Relaxed structures from a DFT study of interstitial H next to interstitial H in SnO (P4/nmm)

They can include metastable forms, forms that only their symmetry keeps from distorting, and reference structures, such as a clean host or a free molecule. Many lattices were held, and may come from another functional. Learned potentials proposed many of the starting structures, and made any amorphous part.

A supercell with the defect (2 H, 60 O and 60 Sn atoms, charge +2), relaxed in r2SCAN:
122
Lattice="-3.8079 -7.6159 9.8774 7.6159 3.8079 9.8774 -7.6159 11.4238 0" pbc="T T T"
Sn -2.822 4.799 1.166
Sn -0.929 -0.975 3.742
Sn -0.905 2.92 3.736
Sn -4.776 6.617 3.742
Sn -4.809 10.445 3.738
Sn -4.729 2.858 3.765
Sn -0.938 6.716 3.797
O -0.898 0.98 4.821
O -2.802 -0.934 4.919
O 2.812 0.942 4.901
O -2.777 2.886 4.899
O 0.967 2.918 4.946
O -4.741 4.727 4.94
O -0.919 4.839 4.913
O -6.688 6.579 4.891
O -2.872 6.673 4.914
O -8.574 8.519 4.914
O -4.811 8.524 4.86
O -2.912 10.438 4.881
O 0.931 -0.979 4.951
O -4.693 0.996 4.965
O -0.977 8.564 5.019
Sn -2.769 0.986 6.042
Sn 0.945 0.968 6.017
Sn -2.838 -2.836 6.078
Sn -6.67 4.718 6.067
Sn -2.833 4.777 6.06
Sn 0.98 4.819 6.076
Sn -6.67 8.507 6.05
Sn -2.926 8.558 6.07
Sn -2.901 12.325 6.08
Sn -1.113 -1.191 8.448
H 0.352 0.839 8.563
Sn -0.949 3.138 8.583
Sn -4.688 -4.689 8.717
Sn -4.788 -0.917 8.714
Sn -8.652 2.789 8.694
Sn -4.734 2.781 8.705
Sn 2.924 2.995 8.705
Sn -8.561 6.558 8.687
Sn -4.745 6.556 8.669
Sn 2.91 6.726 8.714
Sn -1.011 6.77 8.703
Sn -1.015 10.445 8.727
Sn -0.937 14.289 8.709
Sn -4.814 10.434 8.841
O -0.215 0.636 9.342
O -0.743 -2.792 9.815
O -2.721 -0.844 9.763
O -6.698 2.794 9.771
O 0.891 3.062 9.778
O -8.641 4.675 9.848
O 6.746 4.835 9.818
O -1.018 4.886 9.815
O -6.67 6.446 9.816
O 0.94 6.723 9.798
O -4.867 8.418 9.785
O 0.915 10.419 9.842
O -2.762 -4.665 9.909
O -4.674 -2.747 9.9
O -6.667 -0.917 9.866
O -8.631 0.921 9.884
O 2.839 1.194 9.906
O -2.625 2.685 9.864
O -10.542 2.796 9.923
O 4.843 2.939 9.888
O -4.677 4.593 9.883
O 2.914 4.845 9.92
O -2.923 6.659 9.904
O 4.847 6.739 9.863
O 2.883 8.579 9.905
O -2.992 10.462 9.895
O -1.012 12.312 9.857
O -4.75 0.961 9.991
O -1.039 8.58 9.952
O 1.549 -0.939 10.686
Sn -2.859 -6.681 11.04
Sn -2.778 -2.807 11.029
Sn -6.745 0.946 11.043
Sn 4.756 1.023 11.033
Sn -6.675 4.611 10.991
Sn -2.836 4.752 11.049
Sn 4.846 4.837 11.028
Sn 0.955 4.886 10.996
Sn 0.944 8.574 11.034
Sn 0.891 12.321 11.037
Sn 0.974 -3.162 11.088
Sn -2.924 0.941 11.067
Sn 1.028 1.263 11.064
Sn -2.935 8.521 11.053
H 2.192 -0.976 11.436
Sn -0.94 -4.737 13.671
Sn -0.862 -0.914 13.699
Sn -4.76 2.813 13.695
Sn -0.946 2.89 13.696
Sn 2.884 2.906 13.68
Sn -4.773 6.61 13.695
Sn -1.007 6.635 13.688
Sn -0.993 10.417 13.661
Sn 2.866 -0.945 13.781
O -0.901 -2.831 14.841
O -2.802 -0.899 14.781
O 2.882 1.013 14.838
O -2.857 2.825 14.844
O 0.991 2.925 14.824
O -4.797 4.679 14.844
O -6.671 6.622 14.847
O 0.947 6.652 14.757
O -4.771 8.539 14.818
O -1.011 8.524 14.845
O 4.722 -0.957 14.883
O 1.01 -0.919 14.941
O -0.885 0.99 14.855
O -0.976 4.77 14.881
O -2.913 6.613 14.879
Sn 0.974 -2.872 16.019
Sn -2.824 0.955 16.001
Sn 0.98 1.021 16.022
Sn -2.885 4.717 16.023
Sn 0.966 4.797 15.977
Sn -2.885 8.518 16.015
Sn -0.979 2.843 18.591
